Relaxed structures from a DFT study of CH4 adsorbed on Si-terminated Mo3Si(110)

They can include metastable forms and reference structures, such as a clean host or a free molecule. Learned potentials proposed many of the starting structures, and made any amorphous part.

A slab (CH4Mo48Si24), relaxed in rev-vdW-DF2 with the first 32 atoms held:
77
Lattice="11.9807 0 0 -3.9936 11.2955 0 0 0 25" pbc="T T F"
Si 5.99 0 6
Si 9.984 1.412 6
Si 1.997 2.824 6
Si 5.99 4.236 6
Si -1.997 5.648 6
Si 1.997 7.06 6
Si 5.99 8.472 6
Si -1.997 9.884 6
Mo 0.499 0.706 6.865
Mo 3.494 0.706 6.865
Mo -0.499 3.53 6.865
Mo 8.486 3.53 6.865
Mo 4.493 6.354 6.865
Mo 7.488 6.354 6.865
Mo 0.499 9.178 6.865
Mo 3.494 9.178 6.865
Mo 7.987 0.706 7.729
Mo 5.99 2.118 7.729
Mo 3.994 3.53 7.729
Mo 1.997 4.942 7.729
Mo 0 6.354 7.729
Mo -1.997 7.766 7.729
Mo 7.987 9.178 7.729
Mo 5.99 10.589 7.729
Mo 1.498 2.118 8.594
Mo 10.483 2.118 8.594
Mo 6.489 4.942 8.594
Mo 9.485 4.942 8.594
Mo 2.496 7.766 8.594
Mo 5.491 7.766 8.594
Mo -1.498 10.589 8.594
Mo 1.498 10.589 8.594
Si 0.009 0.014 9.437
Si 3.984 1.398 9.438
Si 7.997 2.837 9.437
Si -0.009 4.223 9.438
Si 4.003 5.662 9.438
Si 7.977 7.046 9.438
Si 0.01 8.485 9.438
Si 3.984 9.87 9.438
Mo 9.425 0.622 10.318
Mo 6.55 0.791 10.318
Mo 5.431 3.445 10.317
Mo 2.556 3.615 10.316
Mo 1.437 6.268 10.319
Mo -1.437 6.438 10.316
Mo -2.556 9.093 10.318
Mo 6.549 9.263 10.318
Mo 1.997 0.706 11.162
Mo 0 2.119 11.161
Mo 9.985 3.53 11.161
Mo 7.987 4.941 11.162
Mo 5.991 6.354 11.162
Mo 3.993 7.766 11.163
Mo 1.997 9.177 11.163
Mo 0 10.59 11.162
Mo 4.449 2.053 12.105
Mo 7.535 2.183 12.105
Mo 0.453 4.877 12.11
Mo 3.541 5.007 12.103
Mo 8.44 7.703 12.105
Mo -0.454 7.831 12.103
Mo 4.447 10.524 12.105
Mo 7.534 10.655 12.105
Si 6.036 0.064 12.688
Si 9.939 1.35 12.688
Si 2.046 2.885 12.683
Si 5.946 4.172 12.688
Si -1.955 5.714 12.683
Si 1.951 6.995 12.689
Si 6.035 8.536 12.688
Si -2.042 9.82 12.688
H -0.438 3.17 14.999
H 0.215 4.788 15.42
C -0.377 3.936 15.782
H -1.389 4.279 16.034
H 0.105 3.514 16.672

A slab (CH4Mo48Si24), relaxed in rev-vdW-DF2 with the first 32 atoms held:
77
Lattice="11.9807 0 0 -3.9936 11.2955 0 0 0 25" pbc="T T F"
Si 5.99 0 6
Si 9.984 1.412 6
Si 1.997 2.824 6
Si 5.99 4.236 6
Si -1.997 5.648 6
Si 1.997 7.06 6
Si 5.99 8.472 6
Si -1.997 9.884 6
Mo 0.499 0.706 6.865
Mo 3.494 0.706 6.865
Mo -0.499 3.53 6.865
Mo 8.486 3.53 6.865
Mo 4.493 6.354 6.865
Mo 7.488 6.354 6.865
Mo 0.499 9.178 6.865
Mo 3.494 9.178 6.865
Mo 7.987 0.706 7.729
Mo 5.99 2.118 7.729
Mo 3.994 3.53 7.729
Mo 1.997 4.942 7.729
Mo 0 6.354 7.729
Mo -1.997 7.766 7.729
Mo 7.987 9.178 7.729
Mo 5.99 10.589 7.729
Mo 1.498 2.118 8.594
Mo 10.483 2.118 8.594
Mo 6.489 4.942 8.594
Mo 9.485 4.942 8.594
Mo 2.496 7.766 8.594
Mo 5.491 7.766 8.594
Mo -1.498 10.589 8.594
Mo 1.498 10.589 8.594
Si 0.009 0.014 9.437
Si 3.984 1.399 9.438
Si 7.997 2.838 9.438
Si -0.01 4.222 9.438
Si 4.004 5.662 9.438
Si 7.977 7.046 9.438
Si 0.01 8.485 9.437
Si 3.984 9.87 9.438
Mo 9.425 0.621 10.318
Mo 6.55 0.791 10.316
Mo 5.431 3.445 10.319
Mo 2.556 3.615 10.316
Mo 1.437 6.269 10.318
Mo -1.438 6.439 10.318
Mo -2.556 9.093 10.318
Mo 6.55 9.262 10.318
Mo 1.997 0.706 11.161
Mo 0 2.118 11.162
Mo 9.984 3.53 11.163
Mo 7.987 4.942 11.163
Mo 5.99 6.354 11.163
Mo 3.994 7.766 11.163
Mo 1.997 9.178 11.162
Mo 0 10.59 11.161
Mo 4.447 2.053 12.107
Mo 7.534 2.183 12.104
Mo 0.453 4.878 12.105
Mo 3.54 5.007 12.104
Mo 8.441 7.701 12.105
Mo -0.454 7.831 12.105
Mo 4.448 10.524 12.105
Mo 7.535 10.655 12.105
Si 6.038 0.063 12.684
Si 9.939 1.348 12.688
Si 2.04 2.889 12.684
Si 5.944 4.171 12.689
Si -1.952 5.712 12.688
Si 1.951 6.996 12.688
Si 6.036 8.535 12.688
Si -2.041 9.822 12.688
H 2.437 0.786 15.419
H 4.065 1.535 15.444
H -0.096 11.047 15.425
C 3.463 0.687 15.797
H 3.454 0.68 16.894

A slab (CH4Mo48Si24), relaxed in rev-vdW-DF2 with the first 32 atoms held:
77
Lattice="11.9807 0 0 -3.9936 11.2955 0 0 0 25" pbc="T T F"
Si 5.99 0 6
Si 9.984 1.412 6
Si 1.997 2.824 6
Si 5.99 4.236 6
Si -1.997 5.648 6
Si 1.997 7.06 6
Si 5.99 8.472 6
Si -1.997 9.884 6
Mo 0.499 0.706 6.865
Mo 3.494 0.706 6.865
Mo -0.499 3.53 6.865
Mo 8.486 3.53 6.865
Mo 4.493 6.354 6.865
Mo 7.488 6.354 6.865
Mo 0.499 9.178 6.865
Mo 3.494 9.178 6.865
Mo 7.987 0.706 7.729
Mo 5.99 2.118 7.729
Mo 3.994 3.53 7.729
Mo 1.997 4.942 7.729
Mo 0 6.354 7.729
Mo -1.997 7.766 7.729
Mo 7.987 9.178 7.729
Mo 5.99 10.589 7.729
Mo 1.498 2.118 8.594
Mo 10.483 2.118 8.594
Mo 6.489 4.942 8.594
Mo 9.485 4.942 8.594
Mo 2.496 7.766 8.594
Mo 5.491 7.766 8.594
Mo -1.498 10.589 8.594
Mo 1.498 10.589 8.594
Si 0.009 0.014 9.437
Si 3.985 1.399 9.438
Si 7.997 2.838 9.438
Si -0.01 4.222 9.438
Si 4.004 5.662 9.438
Si 7.978 7.046 9.438
Si 0.01 8.485 9.437
Si 3.984 9.87 9.438
Mo 9.425 0.621 10.318
Mo 6.55 0.791 10.316
Mo 5.431 3.445 10.319
Mo 2.556 3.615 10.316
Mo 1.437 6.269 10.318
Mo -1.438 6.439 10.318
Mo -2.556 9.093 10.318
Mo 6.55 9.262 10.318
Mo 1.997 0.706 11.161
Mo 0 2.118 11.162
Mo 9.984 3.53 11.163
Mo 7.987 4.942 11.163
Mo 5.99 6.354 11.163
Mo 3.994 7.766 11.163
Mo 1.997 9.178 11.162
Mo 0 10.59 11.161
Mo 4.447 2.053 12.107
Mo 7.534 2.183 12.104
Mo 0.453 4.878 12.105
Mo 3.54 5.007 12.104
Mo 8.441 7.701 12.105
Mo -0.454 7.831 12.105
Mo 4.448 10.524 12.105
Mo 7.535 10.655 12.105
Si 6.038 0.062 12.684
Si 9.939 1.348 12.688
Si 2.04 2.89 12.684
Si 5.945 4.171 12.689
Si -1.952 5.712 12.688
Si 1.952 6.996 12.688
Si 6.036 8.535 12.688
Si -2.041 9.822 12.688
H 2.486 0.803 15.423
H 4.109 1.562 15.419
H -0.041 11.073 15.473
C 3.511 0.725 15.806
H 3.5 0.763 16.902

A slab (CH4Mo48Si24), relaxed in rev-vdW-DF2 with the first 32 atoms held:
77
Lattice="11.9807 0 0 -3.9936 11.2955 0 0 0 25" pbc="T T F"
Si 5.99 0 6
Si 9.984 1.412 6
Si 1.997 2.824 6
Si 5.99 4.236 6
Si -1.997 5.648 6
Si 1.997 7.06 6
Si 5.99 8.472 6
Si -1.997 9.884 6
Mo 0.499 0.706 6.865
Mo 3.494 0.706 6.865
Mo -0.499 3.53 6.865
Mo 8.486 3.53 6.865
Mo 4.493 6.354 6.865
Mo 7.488 6.354 6.865
Mo 0.499 9.178 6.865
Mo 3.494 9.178 6.865
Mo 7.987 0.706 7.729
Mo 5.99 2.118 7.729
Mo 3.994 3.53 7.729
Mo 1.997 4.942 7.729
Mo 0 6.354 7.729
Mo -1.997 7.766 7.729
Mo 7.987 9.178 7.729
Mo 5.99 10.589 7.729
Mo 1.498 2.118 8.594
Mo 10.483 2.118 8.594
Mo 6.489 4.942 8.594
Mo 9.485 4.942 8.594
Mo 2.496 7.766 8.594
Mo 5.491 7.766 8.594
Mo -1.498 10.589 8.594
Mo 1.498 10.589 8.594
Si 0.009 0.013 9.438
Si 3.984 1.398 9.437
Si 7.997 2.837 9.438
Si -0.009 4.222 9.437
Si 4.003 5.661 9.438
Si 7.977 7.046 9.438
Si 0.01 8.485 9.438
Si 3.984 9.87 9.438
Mo 9.425 0.621 10.316
Mo 6.549 0.791 10.318
Mo 5.431 3.445 10.318
Mo 2.556 3.615 10.318
Mo 1.438 6.269 10.318
Mo -1.438 6.439 10.318
Mo -2.556 9.093 10.316
Mo 6.55 9.263 10.319
Mo 1.996 0.706 11.161
Mo 0 2.117 11.161
Mo 9.984 3.53 11.162
Mo 7.987 4.942 11.163
Mo 5.99 6.354 11.163
Mo 3.994 7.766 11.163
Mo 1.997 9.177 11.163
Mo 0 10.59 11.162
Mo 4.446 2.053 12.105
Mo 7.532 2.183 12.105
Mo 0.454 4.876 12.105
Mo 3.54 5.006 12.105
Mo 8.441 7.701 12.104
Mo -0.453 7.829 12.105
Mo 4.447 10.525 12.104
Mo 7.534 10.655 12.107
Si 6.035 0.064 12.688
Si 9.936 1.349 12.684
Si 2.041 2.886 12.688
Si 5.945 4.172 12.688
Si -1.951 5.711 12.688
Si 1.952 6.995 12.688
Si 6.036 8.536 12.689
Si -2.04 9.818 12.684
H 0.116 1.648 15.375
H 7.913 11.163 15.433
H 1.562 0.597 15.472
C 0.52 0.718 15.794
H 0.473 0.754 16.889

A slab (CH4Mo48Si24), relaxed in rev-vdW-DF2 with the first 32 atoms held:
77
Lattice="11.9807 0 0 -3.9936 11.2955 0 0 0 25" pbc="T T F"
Si 5.99 0 6
Si 9.984 1.412 6
Si 1.997 2.824 6
Si 5.99 4.236 6
Si -1.997 5.648 6
Si 1.997 7.06 6
Si 5.99 8.472 6
Si -1.997 9.884 6
Mo 0.499 0.706 6.865
Mo 3.494 0.706 6.865
Mo -0.499 3.53 6.865
Mo 8.486 3.53 6.865
Mo 4.493 6.354 6.865
Mo 7.488 6.354 6.865
Mo 0.499 9.178 6.865
Mo 3.494 9.178 6.865
Mo 7.987 0.706 7.729
Mo 5.99 2.118 7.729
Mo 3.994 3.53 7.729
Mo 1.997 4.942 7.729
Mo 0 6.354 7.729
Mo -1.997 7.766 7.729
Mo 7.987 9.178 7.729
Mo 5.99 10.589 7.729
Mo 1.498 2.118 8.594
Mo 10.483 2.118 8.594
Mo 6.489 4.942 8.594
Mo 9.485 4.942 8.594
Mo 2.496 7.766 8.594
Mo 5.491 7.766 8.594
Mo -1.498 10.589 8.594
Mo 1.498 10.589 8.594
Si 0.01 0.013 9.438
Si 3.983 1.398 9.438
Si 7.997 2.837 9.438
Si -0.009 4.221 9.438
Si 4.002 5.66 9.439
Si 7.978 7.046 9.437
Si 0.009 8.485 9.438
Si 3.984 9.87 9.437
Mo 9.425 0.621 10.318
Mo 6.55 0.791 10.317
Mo 5.431 3.446 10.316
Mo 2.557 3.616 10.32
Mo 1.438 6.268 10.316
Mo -1.438 6.439 10.317
Mo -2.556 9.093 10.318
Mo 6.549 9.262 10.318
Mo 1.997 0.706 11.163
Mo 0 2.118 11.163
Mo 9.983 3.529 11.162
Mo 7.988 4.942 11.162
Mo 5.989 6.353 11.161
Mo 3.993 7.765 11.161
Mo 1.997 9.178 11.162
Mo 0 10.589 11.162
Mo 4.447 2.052 12.102
Mo 7.535 2.18 12.105
Mo 0.452 4.877 12.102
Mo 3.54 5.006 12.114
Mo 8.44 7.7 12.104
Mo -0.456 7.831 12.105
Mo 4.447 10.524 12.104
Mo 7.534 10.655 12.104
Si 6.035 0.063 12.688
Si 9.939 1.347 12.688
Si 2.042 2.888 12.69
Si 5.95 4.168 12.681
Si -1.952 5.711 12.688
Si 1.946 6.999 12.682
Si 6.035 8.534 12.688
Si -2.043 9.82 12.688
H 4.611 6.515 14.96
H 3.59 5.065 15.249
C 4.171 5.866 15.727
H 4.971 5.419 16.33
H 3.505 6.458 16.368
